Relaxed structures from a DFT study of these cases:
- an O vacancy with 2 N in place of 2 O beside it near the interface of amorphous HfO2 on amorphous InGaZn4O7
- an O vacancy near the interface of amorphous HfO2 on amorphous InGaZn4O7

They can include metastable forms and reference structures, such as a clean host or a free molecule. Learned potentials proposed many of the starting structures, and made any amorphous part.

A periodic cell (Ga11Hf40In11N2O154Zn44, charge +1, net moment 1 μB), relaxed in HSE06:
262
Lattice="11 0 0 0 11 0 0 0 26.5684" pbc="T T T"
O 4.357 8.546 0.22
O 10.928 7.064 0.523
O 2.929 6.427 0.666
O 9.707 9.45 0.833
In 1.427 2.453 0.864
O 6.728 8.923 0.988
Zn 7.326 7.06 1.126
Zn 0.168 10.724 1.054
O 6.149 5.506 1.315
Zn 5.88 1.759 1.47
O 1.22 4.421 1.469
Zn 2.833 8.303 1.518
O 5.127 10.95 1.533
O 1.843 9.907 1.563
In 7.982 10.454 1.566
O 10.837 1.53 2.016
Zn 4.41 5.997 2.006
Zn 3.287 0.029 2.221
O 7.82 1.399 2.201
Zn 10.159 7.866 2.173
O 2.599 1.838 2.488
O 5.371 3.197 2.609
Zn 5.51 9.11 2.602
O 8.855 4.095 2.71
Zn 6.878 4.348 2.734
Ga 9.275 2.336 2.755
O 8.416 7.219 2.79
O 4.209 7.759 2.947
Zn 1.456 5.145 3.21
O 3.436 5.373 3.62
O 7.024 9.961 3.606
Zn 0.954 1.821 3.73
O 0.097 6.499 3.663
In 3.711 3.18 3.764
O 10.224 9.162 3.922
In 9.008 5.69 4.147
O 3.966 10.555 4.056
O 1.691 3.499 4.441
Zn 8.195 8.664 4.436
Zn 5.749 0.186 4.496
O 9.922 1.873 4.495
O 7.051 4.882 4.647
O 2.159 8.355 4.623
Ga 3.562 6.992 4.682
Zn 10.103 10.938 4.719
Ga 0.374 7.949 4.782
O 1.236 0.3 5.125
O 5.003 2.057 5.077
Ga 2.703 10.028 5.216
Zn 6.342 3.367 5.543
O 8.263 7.201 5.689
O 5.006 7.379 5.792
Zn 0.996 4.668 5.901
O 10 4.958 5.879
Zn 9.524 3.054 6.109
Zn 6.497 6.14 6.123
O 8.851 10.458 6.113
O 2.348 6.073 6.166
O 5.952 10.833 6.489
O 0.059 7.966 6.597
Ga 1.148 1.362 6.67
Zn 4.652 1.368 6.842
O 7.734 2.429 6.772
O 5.309 4.468 6.925
Zn 5.255 8.955 6.91
O 3.236 9.523 6.944
Ga 7.644 0.524 6.986
O 0.413 3.001 6.953
Zn 10.128 9.614 7.34
O 2.819 1.16 7.408
Zn 3.656 5.307 7.432
In 9.421 6.575 7.361
Zn 1.905 7.698 7.546
O 0.086 0.32 7.761
O 7.537 5.604 7.979
In 6.532 3.723 8.509
Ga 2.609 10.546 8.516
O 5.18 2.077 8.608
Zn 0.586 3.934 8.744
O 10.706 5.662 8.74
O 3.368 6.88 8.685
O 6.105 8.387 8.693
O 9.288 8.472 8.713
O 7.648 0.283 8.79
O 2.558 4.188 8.921
O 1.461 9.142 8.921
Zn 3.266 2.418 9.289
Ga 0.2 1.024 9.48
Zn 5.746 0.51 9.574
Zn 4.278 8.374 9.575
In 6.718 6.537 9.677
O 4.13 10.333 9.675
O 2.004 0.868 9.845
O 10.673 2.682 9.917
In 7.695 9.415 9.905
O 5.317 4.997 10.077
In 10.825 8.997 10.204
O 10.057 0.015 10.432
In 3.254 5.612 10.381
O 7.336 3.182 10.503
Ga 10.363 5.892 10.534
Zn 8.232 1.417 10.586
O 8.471 6.141 10.768
O 0.556 7.251 11.035
O 6.864 0.032 11.129
O 3.892 2.254 11.192
O 6.598 7.927 11.307
Zn 5.535 3.392 11.404
O 3.754 7.535 11.361
O 9.091 8.987 11.483
In 3.312 0.162 11.6
Zn 8.485 4.381 11.766
Zn 10.686 2.775 11.922
N 10.453 4.676 11.939
Zn 2.026 8.198 12.042
O 1.571 10.084 12.076
O 2.483 4.956 12.202
Zn 9.504 10.687 12.33
Zn 8.286 7.467 12.367
O 9.073 1.613 12.54
Ga 5.175 8.119 12.463
Zn 2.62 2.943 12.565
O 4.621 9.852 12.703
Zn 0.694 5.69 13.049
Zn 6.315 10.843 12.975
O 5.043 4.047 13.183
O 0.919 2.017 13.299
O 3.585 1.087 13.607
Zn 1.013 0.009 13.725
O 6.407 1.704 13.661
O 7.993 4.139 13.7
Zn 3.535 5.287 13.833
N 9.36 6.736 13.809
O 5.604 6.939 13.818
O 1.52 7.491 13.771
O 7.136 9.335 13.996
Ga 8.182 2.281 14.058
Zn 6.354 5.123 14.088
O 10.144 10.091 14.074
Zn 10.665 8.138 14.221
Hf 4.748 2.429 14.603
O 2.853 3.446 14.566
O 0.315 4.935 14.877
Zn 3.931 10.585 14.85
Hf 0.854 3.026 15.156
O 9.63 3.121 15.333
Hf 9.298 5.188 15.267
O 4.36 8.749 15.318
O 1.964 10.202 15.262
Hf 8.479 10.092 15.36
O 8.145 1.099 15.606
O 3.118 6.108 15.565
Hf 6.308 7.91 15.556
Hf 2.448 8.044 15.575
O 7.246 5.845 15.721
O 8.495 8.086 15.928
O 5.148 4.029 15.954
O 4.889 1.014 16.105
O 0.417 8.278 16.138
O 0.23 1.368 16.221
O 6.694 9.763 16.543
O 1.933 3.348 16.894
Hf 3.41 4.654 16.949
O 9.705 10.172 16.953
Hf 0.873 10.496 17.035
Hf 9.258 1.99 17.163
O 9.721 5.928 17.187
O 5.389 6.939 17.191
Hf 9.887 7.944 17.409
O 7.945 3.607 17.508
Hf 6.524 5.004 17.463
O 2.595 8.685 17.517
Hf 5.94 0.24 17.593
O 2.115 0.634 18.041
O 10.483 3.451 18.059
O 2.949 6.041 18.348
O 4.892 4.227 18.449
O 7.779 0.799 18.503
O 10.46 0.95 18.534
Hf 1.112 2.257 18.53
Hf 4.069 7.778 18.503
O 0.106 9.316 18.685
O 4.893 9.89 18.676
O 8.508 8.61 18.771
O 7.596 5.926 18.892
Hf 9.397 4.881 19.112
O 5.317 1.534 19.247
O 2.364 3.678 19.391
O 0.448 6.864 19.431
Hf 9.403 10.458 19.453
O 5.602 7.462 19.893
Hf 4.243 3.223 20.114
Hf 1.829 5.546 20.122
O 8.631 3.36 20.206
Hf 7.655 7.607 20.296
Hf 1.074 8.651 20.322
O 2.918 7.528 20.429
O 2.461 10.198 20.423
Hf 4.382 10.858 20.392
Hf 7.21 1.844 20.487
O 0.769 1.932 20.568
O 10.886 4.566 20.638
O 8.984 0.912 20.859
O 8.993 6.265 20.903
O 10.98 10.285 21.016
O 3.448 1.529 21.113
O 5.973 3.406 21.107
O 8.596 9.306 21.111
O 3.648 4.991 21.2
O 6.239 0.25 21.284
Hf 10.101 2.562 21.48
Hf 4.719 7.346 21.713
Hf 1.652 0.551 21.801
O 4.611 9.429 21.868
O 10.977 7.946 22.055
O 1.411 5.915 22.245
O 6.701 8.043 22.2
Hf 10.235 5.785 22.404
O 7.743 2.384 22.604
O 5.818 5.862 22.634
Hf 9.82 9.789 22.723
O 10.891 1.087 22.882
Hf 6.346 10.027 22.895
O 1.798 3.316 23.042
Hf 6.561 4.025 23.01
O 1.788 9.649 22.961
O 10.277 3.816 23.078
Hf 3.03 4.725 23.167
O 3.517 7.153 23.336
O 8.288 5.409 23.46
Hf 1.488 7.671 23.491
O 8.185 10.771 23.467
O 4.643 3.458 23.645
O 2.35 0.977 23.756
O 8.815 8.21 23.772
Hf 7.119 7.032 24.094
O 5.67 0.524 24.183
Hf 0.581 2.402 24.444
O 10.937 6.639 24.457
Hf 7.769 1.402 24.634
O 5.884 8.766 24.569
O 10.845 9.534 24.604
Zn 9.17 4.048 24.847
Hf 4.03 1.868 24.881
O 2.451 5.645 24.891
O 9.556 1.993 25.008
O 7.212 3.469 24.95
Hf 1.849 10.384 24.954
O 5.574 6.026 25.228
O 2.186 8.381 25.273
Hf 3.909 7.127 25.497
O 2.398 2.832 25.644
Hf 9.844 8.055 25.611
O 10.99 4.032 25.677
O 3.651 10.985 25.747
O 8.156 7.004 25.912
O 0.809 0.802 26.018
O 7.282 0.244 26.244
Hf 5.497 10.107 26.175
Zn 5.921 4.346 26.268
O 5.151 2.532 26.364
Hf 1.07 5.58 26.409

A periodic cell (Ga11Hf40In11N2O154Zn44), relaxed in HSE06:
262
Lattice="11 0 0 0 11 0 0 0 26.5684" pbc="T T T"
O 4.347 8.56 0.218
O 10.922 7.073 0.529
O 2.923 6.433 0.673
O 9.701 9.456 0.832
In 1.436 2.451 0.865
O 6.729 8.916 0.972
Zn 7.33 7.054 1.129
Zn 0.165 10.725 1.052
O 6.151 5.502 1.327
Zn 5.888 1.752 1.46
O 1.217 4.418 1.466
Zn 2.832 8.305 1.531
O 5.133 10.945 1.533
O 1.839 9.909 1.563
In 7.973 10.447 1.571
O 10.841 1.529 2.009
Zn 4.408 5.99 2.005
Zn 3.293 0.022 2.216
O 7.82 1.39 2.216
Zn 10.153 7.864 2.18
O 2.607 1.83 2.483
O 5.369 3.187 2.598
Zn 5.513 9.095 2.591
O 8.854 4.079 2.712
Zn 6.877 4.332 2.742
Ga 9.28 2.322 2.762
O 8.415 7.208 2.79
O 4.213 7.746 2.946
Zn 1.46 5.126 3.215
O 3.442 5.356 3.616
O 7.028 9.942 3.599
Zn 0.961 1.804 3.725
O 0.099 6.474 3.659
In 3.72 3.165 3.77
O 10.239 9.137 3.914
O 3.971 10.533 4.044
In 9.004 5.678 4.147
O 1.698 3.482 4.436
Zn 5.752 0.168 4.488
O 9.935 1.84 4.49
Zn 8.204 8.676 4.477
O 2.168 8.33 4.611
O 7.048 4.857 4.653
Ga 3.566 6.966 4.69
Zn 10.126 10.909 4.727
Ga 0.385 7.92 4.777
O 1.25 0.272 5.101
O 5.01 2.034 5.073
Ga 2.717 9.999 5.211
Zn 6.359 3.334 5.557
O 8.268 7.178 5.689
O 5.017 7.352 5.789
Zn 0.992 4.644 5.909
O 9.996 4.923 5.864
Zn 9.53 3.019 6.111
Zn 6.499 6.109 6.135
O 8.844 10.385 6.086
O 2.354 6.043 6.156
O 5.958 10.797 6.474
O 0.064 7.929 6.586
Ga 1.159 1.328 6.65
O 7.747 2.373 6.74
Zn 4.664 1.334 6.841
O 0.424 2.964 6.929
O 5.301 4.43 6.926
Zn 5.262 8.921 6.922
O 3.253 9.496 6.933
Ga 7.654 0.475 6.97
Zn 10.129 9.561 7.348
O 2.826 1.123 7.387
Zn 3.643 5.265 7.438
In 9.424 6.541 7.359
Zn 1.883 7.649 7.566
O 0.076 0.271 7.704
O 7.537 5.573 7.965
In 6.501 3.707 8.535
Ga 2.625 10.516 8.507
O 5.184 2.032 8.607
O 10.777 5.631 8.661
O 3.362 6.85 8.678
O 6.115 8.355 8.702
O 9.312 8.43 8.73
O 7.668 0.231 8.772
Zn 0.569 3.851 8.755
O 2.549 4.143 8.909
O 1.454 9.128 8.898
Zn 3.274 2.385 9.294
Ga 0.184 0.948 9.429
Zn 5.774 0.47 9.581
Zn 4.289 8.345 9.572
In 6.758 6.506 9.689
O 4.137 10.313 9.659
O 1.989 0.85 9.821
O 10.534 2.574 9.799
In 7.733 9.377 9.933
O 5.331 4.976 10.064
In 10.867 8.964 10.252
In 3.252 5.587 10.377
O 10.071 10.962 10.438
Zn 8.28 1.413 10.533
O 7.325 3.152 10.492
Ga 10.44 5.824 10.462
O 8.55 6.1 10.716
O 0.609 7.193 11.003
O 6.917 0.019 11.126
O 3.89 2.227 11.198
O 3.799 7.513 11.348
O 6.681 7.874 11.316
Zn 5.543 3.378 11.44
O 9.13 8.949 11.512
In 3.32 0.136 11.611
Zn 8.567 4.334 11.716
N 10.553 4.527 11.774
Zn 10.699 2.65 11.854
O 1.584 10.027 12.047
Zn 2.063 8.123 12.067
O 2.486 4.944 12.163
Zn 8.427 7.366 12.379
Ga 5.232 8.117 12.43
Zn 9.445 10.662 12.35
O 9.061 1.59 12.545
Zn 2.569 2.97 12.506
O 4.675 9.842 12.626
Zn 6.31 10.887 12.975
Zn 0.327 5.76 13.082
O 5.034 4.076 13.195
O 0.919 1.953 13.276
O 3.634 1.041 13.616
O 8.011 4.184 13.641
O 6.417 1.749 13.657
Zn 1.008 10.958 13.693
Zn 3.406 5.279 13.832
N 9.541 6.676 13.78
O 5.647 6.987 13.82
O 1.529 7.542 13.811
Zn 6.363 5.167 14.035
O 7.128 9.401 14.027
Ga 8.198 2.323 14.063
O 10.124 10.128 14.11
Zn 10.623 8.177 14.282
O 2.832 3.407 14.5
Hf 4.734 2.456 14.588
O 0.344 4.896 14.913
Zn 3.923 10.621 14.931
Hf 0.849 3.005 15.124
Hf 9.3 5.274 15.204
O 9.597 3.117 15.306
O 4.344 8.773 15.315
O 1.953 10.227 15.271
Hf 8.452 10.14 15.394
O 3.109 6.103 15.584
Hf 6.306 7.946 15.553
Hf 2.443 8.047 15.575
O 8.088 1.133 15.656
O 7.235 5.855 15.709
O 5.115 4.036 15.983
O 8.437 8.153 16.007
O 4.87 1.066 16.132
O 0.415 8.326 16.183
O 0.224 1.401 16.279
O 6.649 9.809 16.561
O 1.956 3.331 16.854
Hf 3.4 4.667 16.989
O 9.701 10.229 16.984
Hf 0.871 10.496 17.035
Hf 9.248 2.03 17.167
O 9.712 5.98 17.193
O 5.385 6.977 17.196
Hf 6.516 5.039 17.45
Hf 9.862 7.982 17.424
O 2.596 8.729 17.531
Hf 5.939 0.292 17.605
O 7.946 3.644 17.58
O 10.487 3.5 18.045
O 2.102 0.635 18.061
O 2.946 6.089 18.361
O 7.768 0.832 18.543
Hf 1.11 2.276 18.491
O 4.9 4.275 18.475
Hf 4.071 7.823 18.503
O 10.424 1.023 18.585
O 0.096 9.358 18.709
O 4.892 9.933 18.696
O 8.509 8.66 18.812
O 7.577 5.973 18.884
Hf 9.368 4.9 19.079
O 5.31 1.571 19.271
O 2.376 3.716 19.333
O 0.458 6.908 19.452
Hf 9.397 10.509 19.47
O 5.593 7.495 19.908
Hf 4.238 3.253 20.116
Hf 1.826 5.577 20.112
O 8.633 3.394 20.243
Hf 7.643 7.635 20.3
Hf 1.073 8.685 20.331
O 2.916 7.559 20.448
O 2.469 10.226 20.442
Hf 4.39 10.891 20.411
Hf 7.209 1.884 20.512
O 0.809 1.967 20.56
O 10.89 4.594 20.619
O 8.984 0.953 20.9
O 8.992 6.295 20.885
O 10.973 10.316 21.03
O 3.454 1.561 21.136
O 5.968 3.456 21.108
O 3.621 4.998 21.205
O 8.551 9.36 21.156
O 6.245 0.275 21.297
Hf 10.139 2.592 21.451
Hf 4.704 7.385 21.725
Hf 1.66 0.581 21.803
O 4.623 9.458 21.889
O 10.956 7.974 22.063
O 1.397 5.939 22.248
O 6.697 8.042 22.208
Hf 10.228 5.801 22.377
O 7.666 2.386 22.64
O 5.773 5.885 22.658
Hf 9.817 9.823 22.732
O 10.9 1.118 22.882
Hf 6.394 10.033 22.884
O 1.782 3.336 23.049
Hf 6.539 4.054 23.019
O 1.783 9.665 22.965
O 10.258 3.836 23.06
Hf 3.017 4.746 23.169
O 3.495 7.173 23.345
O 8.272 5.437 23.437
Hf 1.466 7.69 23.496
O 8.201 10.81 23.502
O 4.628 3.474 23.653
O 2.355 0.992 23.76
O 8.786 8.252 23.796
Hf 7.106 7.045 24.107
O 5.67 0.519 24.192
Hf 0.57 2.417 24.448
O 10.919 6.657 24.459
Hf 7.747 1.437 24.647
O 5.887 8.78 24.566
O 10.845 9.544 24.609
Zn 9.164 4.08 24.833
Hf 4.028 1.873 24.877
O 2.439 5.655 24.899
O 9.544 2.021 25.006
O 7.212 3.515 24.965
Hf 1.846 10.396 24.954
O 5.563 6.046 25.248
O 2.172 8.394 25.28
Hf 3.893 7.139 25.501
O 2.397 2.839 25.646
Hf 9.833 8.066 25.614
O 10.981 4.053 25.665
O 3.644 10.998 25.756
O 8.159 6.988 25.915
O 0.8 0.813 26.015
Hf 5.495 10.118 26.163
O 7.269 0.267 26.261
Zn 5.92 4.357 26.278
O 5.16 2.534 26.355
Hf 1.061 5.589 26.415

A periodic cell (Ga11Hf40In11O157Zn44), relaxed in r2SCAN:
263
Lattice="11 0 0 0 11 0 0 0 26.5684" pbc="T T T"
O 4.367 8.646 0.138
O 10.995 7.159 0.549
O 2.964 6.513 0.629
O 9.724 9.501 0.809
In 1.436 2.575 0.875
O 6.777 8.909 0.884
Zn 7.359 7.051 1.089
O 1.91 10.031 1.095
Zn 0.052 10.857 1.134
O 6.173 5.512 1.256
Zn 5.928 1.783 1.363
O 1.313 4.535 1.478
Zn 2.9 8.379 1.494
O 5.23 10.956 1.506
In 7.963 10.469 1.577
O 10.832 1.601 2.043
Zn 4.429 5.978 1.951
Zn 3.378 0.096 2.098
O 7.799 1.434 2.205
Zn 10.153 7.885 2.181
O 5.298 3.229 2.43
O 2.591 1.824 2.458
Zn 5.554 9.084 2.505
O 8.837 4.123 2.643
Zn 6.848 4.321 2.678
Ga 9.248 2.367 2.784
O 8.404 7.247 2.756
O 4.225 7.774 2.868
Zn 1.467 5.192 3.248
O 3.466 5.385 3.575
O 0.071 6.5 3.639
O 7.027 9.943 3.56
Zn 0.957 1.83 3.735
In 3.724 3.183 3.733
O 10.246 9.177 3.865
O 3.936 10.547 3.946
In 8.982 5.693 4.11
Zn 5.736 0.169 4.409
O 1.688 3.513 4.406
O 9.893 1.871 4.506
O 2.16 8.352 4.5
Zn 8.178 8.693 4.471
O 7.014 4.864 4.587
Ga 3.569 6.989 4.635
Zn 10.093 10.939 4.694
Ga 0.378 7.95 4.752
O 5.026 2.015 4.998
O 1.231 0.279 5.064
Ga 2.71 10.014 5.154
Zn 6.355 3.331 5.488
O 8.233 7.185 5.653
O 5.011 7.371 5.739
Zn 0.981 4.662 5.873
O 9.986 4.938 5.853
Zn 9.507 3.038 6.112
O 2.341 6.069 6.113
Zn 6.473 6.107 6.099
O 8.813 10.377 6.051
O 5.925 10.778 6.418
Ga 1.157 1.329 6.621
O 0.071 7.952 6.566
O 7.72 2.384 6.746
Zn 4.656 1.33 6.782
Ga 7.611 0.466 6.935
O 0.409 2.967 6.9
O 5.296 4.429 6.866
Zn 5.253 8.921 6.881
O 3.212 9.48 6.893
In 9.408 6.543 7.32
Zn 10.107 9.572 7.291
O 2.824 1.127 7.387
Zn 3.643 5.252 7.379
Zn 1.91 7.659 7.494
O 0.089 0.257 7.695
O 7.539 5.565 7.955
In 6.568 3.632 8.417
Ga 2.614 10.5 8.491
O 5.18 1.997 8.562
O 3.347 6.807 8.633
Zn 0.597 3.886 8.665
O 10.729 5.619 8.7
O 6.078 8.328 8.686
O 9.296 8.408 8.674
O 7.622 0.216 8.755
O 2.546 4.114 8.894
O 1.511 9.064 8.935
Zn 3.278 2.347 9.227
Ga 0.185 0.975 9.407
Zn 4.224 8.313 9.506
Zn 5.721 0.46 9.606
In 6.685 6.456 9.672
O 4.112 10.271 9.701
O 1.977 0.818 9.833
O 10.601 2.643 9.801
In 7.674 9.323 9.87
O 5.275 4.933 10.114
In 10.829 8.933 10.158
Zn 8.259 1.309 10.427
O 7.348 3.08 10.431
In 3.189 5.555 10.361
O 10.044 10.945 10.355
Ga 10.343 5.908 10.455
O 8.501 6.086 10.797
O 3.957 2.134 11.131
O 0.531 7.173 11.065
O 6.88 10.927 11.148
Zn 5.545 3.33 11.323
O 3.66 7.506 11.307
O 6.59 7.809 11.368
O 9.091 8.899 11.464
In 3.272 0.089 11.617
Zn 8.423 4.307 11.605
Zn 10.74 2.671 11.745
O 10.484 4.598 11.771
Zn 1.968 8.164 12.064
O 1.516 10.057 12.186
O 2.449 4.9 12.27
Zn 9.526 10.62 12.27
O 9.13 1.567 12.358
Zn 2.72 2.949 12.398
Ga 5.092 7.964 12.414
Zn 8.29 7.452 12.46
O 4.629 9.719 12.82
Zn 6.435 10.543 12.991
O 1.039 2.168 13.052
O 5.057 3.819 13.178
Zn 0.431 5.605 13.179
O 8.002 4.051 13.477
O 3.535 0.998 13.641
Ga 8.082 2.25 13.712
Zn 3.701 5.35 13.703
O 1.486 7.319 13.736
O 6.471 1.393 13.788
O 5.339 6.723 13.775
O 9.518 6.665 13.772
Zn 0.94 10.971 13.874
O 10.043 9.956 14.009
Zn 6.392 4.953 14.061
O 7.239 8.982 14.076
Zn 10.732 8.13 14.206
Hf 4.777 2.254 14.639
Zn 3.865 10.343 14.719
O 2.97 3.36 14.848
O 10.801 4.481 14.832
Hf 1.039 2.906 15.017
O 1.933 9.812 15.208
O 8.981 1.727 15.334
O 3.147 5.935 15.491
O 4.298 8.58 15.483
Hf 8.626 9.672 15.539
O 0.728 1.06 15.617
O 7.117 5.927 15.595
Hf 2.296 7.772 15.63
Hf 6.136 7.797 15.567
Hf 9.268 5.692 15.672
O 8.118 0.732 16.021
O 5.24 3.845 15.976
O 4.874 0.806 16.099
O 0.366 7.298 16.071
O 8.726 7.761 16.154
O 8.302 4.013 16.514
O 6.766 9.569 16.613
O 10.302 9.693 16.617
O 1.551 3.53 16.94
Hf 3.328 4.521 16.887
Hf 1.138 10.555 17.057
O 5.331 6.771 17.225
Hf 6.503 4.863 17.415
Hf 8.788 2.214 17.489
O 2.401 8.727 17.516
Hf 5.909 0.101 17.611
O 9.817 5.91 17.678
Hf 10.358 7.881 17.763
O 2.163 0.928 18.025
O 10.399 0.926 18.089
O 2.834 6.069 18.212
O 4.775 4.211 18.389
O 10.124 3.348 18.526
Hf 4.015 7.766 18.463
O 7.702 0.669 18.59
Hf 0.962 2.374 18.584
O 4.779 9.849 18.65
O 7.495 3.308 18.709
O 7.422 6.006 18.85
O 8.724 8.761 18.799
O 0.235 9.575 18.834
O 5.202 1.518 19.181
O 2.281 3.759 19.378
Hf 9.048 4.901 19.375
O 0.528 7.133 19.447
Hf 9.486 10.6 19.55
O 5.576 7.574 19.837
Hf 4.167 3.229 20.07
Hf 1.818 5.649 20.092
Hf 7.627 7.787 20.2
O 2.436 10.401 20.311
O 2.975 7.599 20.361
Hf 4.379 10.922 20.39
Hf 7.16 2.021 20.48
Hf 1.159 8.825 20.512
O 9.075 1.337 20.641
O 0.791 1.958 20.566
O 10.872 4.708 20.674
O 9.002 6.497 20.785
O 5.854 3.515 21.04
O 8.439 3.829 21.103
O 3.594 5.05 21.137
O 10.888 10.428 21.109
O 6.275 0.318 21.174
O 3.478 1.573 21.241
O 8.432 9.591 21.176
Hf 10.226 2.754 21.569
Hf 4.743 7.434 21.704
O 4.672 9.503 21.845
Hf 1.692 0.61 21.892
O 10.821 7.995 22.114
O 6.751 8.054 22.127
O 1.42 6.039 22.223
Hf 10.218 5.925 22.369
O 1.795 9.513 22.534
O 7.376 2.223 22.698
O 5.767 5.919 22.66
Hf 6.827 4.174 22.783
Hf 6.548 10.085 22.751
O 10.905 1.234 22.896
Hf 9.842 9.882 22.854
O 1.896 3.272 23.061
Hf 3.108 4.762 23.134
O 10.368 3.955 23.21
O 8.347 5.65 23.273
O 3.516 7.226 23.309
Hf 1.472 7.776 23.483
O 8.27 10.932 23.532
O 4.714 3.553 23.603
O 2.298 0.801 23.89
O 8.763 8.408 23.878
O 5.678 0.455 24.139
Hf 7.121 7.098 24.111
Hf 0.609 2.421 24.499
O 10.943 6.7 24.5
O 5.936 8.809 24.471
O 0.005 9.569 24.58
Hf 7.654 1.568 24.671
Hf 4.102 1.931 24.741
O 7.379 3.77 24.823
O 2.505 5.654 24.875
O 9.517 2.078 24.997
Zn 9.291 4.127 24.956
O 2.227 8.446 25.235
O 5.623 6.144 25.257
Hf 3.94 7.185 25.445
Hf 1.955 10.444 25.462
Hf 9.866 8.114 25.641
O 2.523 2.812 25.657
O 0.096 4.034 25.777
O 3.77 0.154 25.869
O 8.249 6.938 25.889
O 0.733 0.94 26.109
O 5.483 2.491 26.106
Hf 5.586 10.155 26.057
O 7.326 0.273 26.237
Zn 6.022 4.413 26.16
Hf 1.135 5.68 26.406
